Relaxed crystal structures

InMoO3 (P4/nmm), relaxed in r2SCAN:
{"group": "P4/nmm", "origin": 2, "cell": {"a": 3.794, "c": 10.761}, "sites": [["In", "2c", 0.25, 0.25, 0.0919], ["Mo", "2c", 0.25, 0.25, 0.7027], ["O", "2c", 0.25, 0.25, 0.5491], ["O", "4f", 0.75, 0.25, 0.2329]]}

InMoO3 (Cm), relaxed in r2SCAN:
{"group": "Cm", "cell": {"a": 10.045, "b": 5.699, "c": 8.123, "beta": 80.04}, "sites": [["Mo", "2a", 0.48, 0, 0], ["Mo", "4b", 0.2603, 0.2206, -0.0015], ["O", "2a", 0.3087, 0, 0.1775], ["O", "2a", 0.6831, 0, 0.8665], ["O", "2a", 0.192, 0, 0.8487], ["O", "4b", 0.9361, 0.253, 0.8489], ["O", "2a", 0.8062, 0, 0.1319], ["O", "4b", 0.0693, 0.2608, 0.1306], ["In", "2a", -0.0385, 0, 0.2705], ["In", "2a", 1.0439, 0, 0.6691], ["O", "2a", 0.8885, 0, 0.5164], ["In", "2a", 0.6747, 0, 0.5903]]}

InMoO3 (C2/m), relaxed in r2SCAN:
{"group": "C2/m", "cell": {"a": 5.286, "b": 8.432, "c": 7.188, "beta": 87.96}, "sites": [["Mo", "4g", 0, 0.3589, 0], ["O", "4i", 0.6406, 0, 0.1929], ["O", "8j", 0.184, 0.1756, 0.1473], ["In", "4i", 0.0011, 0, 0.309]]}

InMoO3 (P21/c), relaxed in r2SCAN:
{"group": "P2_1/c", "cell": {"a": 9.818, "b": 5.058, "c": 5.662, "beta": 90.53}, "sites": [["Mo", "4e", 0.1088, 0.9872, 0.8951], ["O", "4e", 0.0595, 0.2172, 0.176], ["O", "4e", 0.1834, 0.7078, 0.1053], ["O", "4e", 0.3014, 0.3659, 0.3952], ["In", "4e", 0.364, 1.0205, 0.5556]]}

InMoO3 (P21/c), relaxed in r2SCAN:
{"group": "P2_1/c", "cell": {"a": 39.587, "b": 4.934, "c": 5.629, "beta": 89.53}, "sites": [["Mo", "4e", 0.0325, 0.0078, 0.8438], ["Mo", "4e", 0.0877, 0.9916, 0.6396], ["Mo", "4e", 0.1526, 0.0095, 0.3267], ["Mo", "4e", 0.2077, 0.9899, 0.1183], ["O", "4e", 0.0135, 0.3045, 0.6468], ["O", "4e", 0.0464, 0.7842, 0.5631], ["O", "4e", 0.0738, 0.2155, 0.9198], ["O", "4e", 0.1067, 0.6951, 0.8361], ["O", "4e", 0.1337, 0.305, 0.1301], ["O", "4e", 0.1664, 0.7835, 0.0486], ["O", "4e", 0.1945, 0.2189, 0.4005], ["O", "4e", 0.2267, 0.7088, 0.3279], ["O", "4e", 0.2555, 0.3603, 0.6128], ["In", "4e", 0.2723, 0.0134, 0.7757], ["In", "4e", 0.3391, 0.952, 0.6505], ["O", "4e", 0.3511, 0.9406, 0.2792], ["O", "4e", 0.3901, 0.0617, 0.6792], ["In", "4e", 0.4025, 0.0465, 0.308], ["In", "4e", 0.4683, 0.9554, 0.172], ["O", "4e", 0.4804, 0.9357, 0.8013]]}

InMoO3 (P21/c), relaxed in r2SCAN:
{"group": "P2_1/c", "cell": {"a": 38.485, "b": 5.148, "c": 5.523, "beta": 91.09}, "sites": [["Mo", "4e", 0.033, 0.0073, 0.8464], ["Mo", "4e", 0.0891, 0.9919, 0.644], ["Mo", "4e", 0.1549, 0.0096, 0.3357], ["Mo", "4e", 0.2109, 0.9914, 0.1291], ["O", "4e", 0.0142, 0.3094, 0.6531], ["O", "4e", 0.0466, 0.789, 0.5617], ["O", "4e", 0.0755, 0.2104, 0.9282], ["O", "4e", 0.1079, 0.6905, 0.8369], ["O", "4e", 0.1365, 0.31, 0.1434], ["O", "4e", 0.1686, 0.7888, 0.0544], ["O", "4e", 0.1982, 0.2157, 0.4149], ["O", "4e", 0.23, 0.7081, 0.338], ["O", "4e", 0.2602, 0.3657, 0.6318], ["In", "4e", 0.2754, 0.014, 0.7806], ["In", "4e", 0.3462, 0.9903, 0.728], ["O", "4e", 0.3721, 0.2501, 0.9829], ["O", "4e", 0.3749, 0.75, 0.9834], ["In", "4e", 0.4008, 0.0075, 0.2367], ["In", "4e", 0.4726, 0.0042, 0.2464], ["O", "4e", 0.5008, 0.25, 0.0001]]}

InMoO3 (P21/m), relaxed in r2SCAN:
{"group": "P2_1/m", "cell": {"a": 4.975, "b": 8.91, "c": 7.211, "beta": 91.35}, "sites": [["Mo", "4f", 0.2071, 0.0691, 0.0048], ["O", "2e", 0.3598, 0.25, 0.154], ["O", "2e", 0.0726, 0.25, 0.8595], ["O", "4f", 0.9171, 0.0699, 0.1938], ["O", "4f", 0.5701, 0.0699, 0.8532], ["In", "2e", 0.7082, 0.25, 0.3149], ["In", "2e", 0.7145, 0.25, 0.6959]]}

InMoO3 (Pc), relaxed in r2SCAN:
{"group": "Pc", "cell": {"a": 5.563, "b": 41.655, "c": 5.609, "beta": 120.82}, "sites": [["Mo", "2a", 0.2343, 0.0284, 0.017], ["Mo", "2a", 0.776, 0.0303, 0.9837], ["Mo", "2a", 0.2348, 0.0892, 0.5176], ["Mo", "2a", 0.774, 0.0869, 0.4817], ["Mo", "2a", 0.23, 0.1457, 0.017], ["Mo", "2a", 0.7795, 0.1478, 0.9844], ["Mo", "2a", 0.2251, 0.2078, 0.5295], ["Mo", "2a", 0.7608, 0.2021, 0.4664], ["O", "2a", 0.8922, 0.0039, 0.7632], ["O", "2a", 0.3941, 0.0064, 0.7965], ["O", "2a", 0.1183, 0.0549, 0.2376], ["O", "2a", 0.6162, 0.0525, 0.2034], ["O", "2a", 0.1176, 0.0628, 0.7368], ["O", "2a", 0.6157, 0.0651, 0.7028], ["O", "2a", 0.8907, 0.1214, 0.7634], ["O", "2a", 0.3965, 0.1241, 0.7962], ["O", "2a", 0.8926, 0.1139, 0.2644], ["O", "2a", 0.3948, 0.1111, 0.2974], ["O", "2a", 0.1242, 0.1733, 0.2415], ["O", "2a", 0.6165, 0.17, 0.2028], ["O", "2a", 0.1065, 0.1793, 0.7351], ["O", "2a", 0.6263, 0.1853, 0.7172], ["O", "2a", 0.3712, 0.2392, 0.8148], ["O", "2a", 0.888, 0.2331, 0.299], ["O", "2a", 0.4499, 0.2336, 0.3833], ["In", "2a", 0.2492, 0.2688, 0.0611], ["In", "2a", 0.6706, 0.2697, 0.7953], ["O", "2a", 0.4409, 0.3009, 0.4331], ["O", "2a", 0.4819, 0.3022, 0.957], ["In", "2a", 0.2523, 0.3345, 0.6009], ["In", "2a", 0.6685, 0.3345, 0.3155], ["O", "2a", 0.4659, 0.3674, 0.4679], ["O", "2a", 0.455, 0.3677, 0.9623], ["In", "2a", 0.2532, 0.4007, 0.1128], ["In", "2a", 0.6679, 0.4007, 0.8239], ["O", "2a", 0.4597, 0.4337, 0.4693], ["O", "2a", 0.4616, 0.4338, 0.9703], ["In", "2a", 0.2533, 0.4669, 0.6152], ["In", "2a", 0.668, 0.4669, 0.3255], ["O", "2a", 0.4607, 0.4999, 0.4705]]}

InMoO3 (C2/m), relaxed in r2SCAN+rVV10:
{"group": "C2/m", "cell": {"a": 5.27, "b": 8.404, "c": 7.165, "beta": 87.78}, "sites": [["Mo", "4g", 0, 0.3586, 0], ["O", "4i", 0.6387, 0, 0.1942], ["O", "8j", 0.1827, 0.1758, 0.1478], ["In", "4i", -0.001, 0, 0.3096]]}

InMoO3 (P-1), relaxed in r2SCAN:
{"group": "P-1", "cell": {"a": 5.731, "b": 8.593, "c": 11.089, "alpha": 98.34, "beta": 102.92, "gamma": 102.88}, "sites": [["In", "2i", 0.0124, 0.3671, 0.1051], ["In", "2i", 0.1457, 0.3351, 0.4059], ["In", "2i", 0.3193, 0.4742, 0.6602], ["In", "2i", 0.473, 0.1624, 0.1546], ["Mo", "2i", 0.1308, 0.2078, 0.842], ["Mo", "2i", 0.2241, 0.0742, 0.6349], ["Mo", "2i", 0.3498, 0.9264, 0.3997], ["Mo", "2i", 0.4363, 0.7823, 0.1678], ["O", "2i", 0.0136, 0.2362, 0.657], ["O", "2i", 0.0756, 0.6209, 0.1136], ["O", "2i", 0.1325, 0.0883, 0.4346], ["O", "2i", 0.1704, 0.1936, 0.0139], ["O", "2i", 0.1627, 0.6532, 0.7393], ["O", "2i", 0.2364, 0.9544, 0.2086], ["O", "2i", 0.2859, 0.0101, 0.8091], ["O", "2i", 0.331, 0.3437, 0.2586], ["O", "2i", 0.3438, 0.795, 0.9892], ["O", "2i", 0.3545, 0.8783, 0.5771], ["O", "2i", 0.4011, 0.3987, 0.8551], ["O", "2i", 0.4801, 0.7275, 0.3482]]}
